Relaxed point defects in TaScO4 (C2/m)

Each is one defect in a periodic cell, named by the atoms that it adds and removes. Nearby atoms may have rearranged, and its site needn't be the most stable one. Unless it was free, the lattice is the bulk crystal's, which may come from another functional.

One Ta vacancy (O64Sc16Ta15, net moment 1 μB), relaxed in r2SCAN:
95
Lattice="2.0393 7.7375 -6.6292 2.0393 -7.7375 -6.6292 -6.6896 0 -20.0106" pbc="T T T"
O -2.529 0.159 -30.999
Sc -2.682 -0.006 -28.581
O -2.117 1.954 -28.554
O -3.023 -0.017 -26.551
O -3 -3.889 -26.495
O -3.002 3.894 -26.488
Ta -2.756 -0.014 -24.772
O -0.772 -0.012 -24.77
Ta -2.756 -3.882 -24.713
Ta -2.746 3.855 -24.708
O -2.446 -1.914 -24.257
O -2.439 1.894 -24.266
O -4.563 -3.811 -24.065
O -4.59 -0.004 -24.107
O -4.559 3.815 -24.072
O -0.346 -1.883 -22.438
O -0.343 1.868 -22.443
O -2.486 -0.006 -22.322
O -2.463 -3.804 -22.184
O -2.448 3.796 -22.182
Sc -4.814 0.006 -22.039
Ta -2.164 -5.824 -21.881
Sc -4.797 -3.842 -21.904
Sc -4.796 3.839 -21.906
O -4.151 5.777 -21.947
Ta -2.157 5.812 -21.881
O -4.168 -1.876 -21.767
Ta -2.15 -1.899 -21.759
O -4.153 1.886 -21.811
Ta -2.144 1.888 -21.762
O -1.863 -5.776 -20.099
O -1.866 5.757 -20.097
O -1.953 -1.733 -19.965
O -1.955 1.718 -19.968
O -5.574 0.483 -19.73
O -5.769 -0.364 -18.788
O -2.725 -3.997 -18.108
O -2.736 3.977 -18.102
Sc -2.101 -5.88 -18.048
Sc -2.217 -2.156 -17.958
Sc -2.227 2.136 -17.961
Sc -2.1 5.858 -18.046
O 1.884 0.002 -17.615
O -4.306 2.08 -17.552
O -4.29 -2.111 -17.533
O -0.226 -1.969 -17.419
O -0.227 1.971 -17.421
O -2.342 -1.854 -15.859
O -2.349 1.854 -15.865
O 1.893 -1.939 -15.607
O 1.896 1.939 -15.596
O -4.53 -0.005 -15.455
Sc -0.429 -5.824 -15.259
Sc -0.424 -1.938 -15.266
Sc -0.428 1.942 -15.272
Sc -0.43 5.825 -15.259
O 0.228 -3.887 -15.184
O 0.213 0.002 -15.208
Ta 2.19 -0.002 -15.164
O 0.231 3.889 -15.185
O 2.45 -0.027 -13.395
O -0.737 -5.805 -13.216
O -0.698 -1.944 -13.213
O -0.715 1.949 -13.22
O -0.738 5.807 -13.217
Ta -0.46 -5.799 -11.451
Ta -0.427 1.953 -11.457
Ta -0.46 5.801 -11.451
O 1.566 -1.951 -11.399
Ta -0.415 -1.947 -11.449
Sc 2.131 0.013 -11.369
O 1.55 1.962 -11.417
Sc 2.233 -3.89 -11.297
Sc 2.234 3.891 -11.298
O -0.131 -3.872 -10.985
O -0.095 0.004 -11.006
O -0.14 3.874 -10.986
O -2.22 -1.893 -10.766
O -2.224 1.889 -10.765
O 1.989 -3.9 -9.158
O 2.06 0.016 -9.228
O 1.986 3.898 -9.158
O -0.082 -1.93 -8.974
O -0.09 1.934 -8.97
Ta 0.179 -3.863 -8.493
O -1.749 0 -8.53
Ta 0.24 0.002 -8.522
Ta 0.176 3.864 -8.494
O 0.533 0 -6.759
O 0.457 -3.854 -6.728
O 0.454 3.867 -6.728
O -0.503 -1.927 -4.783
O -0.502 1.926 -4.784
Sc 0.159 -0.001 -4.719
O -0.069 -0.003 -2.559
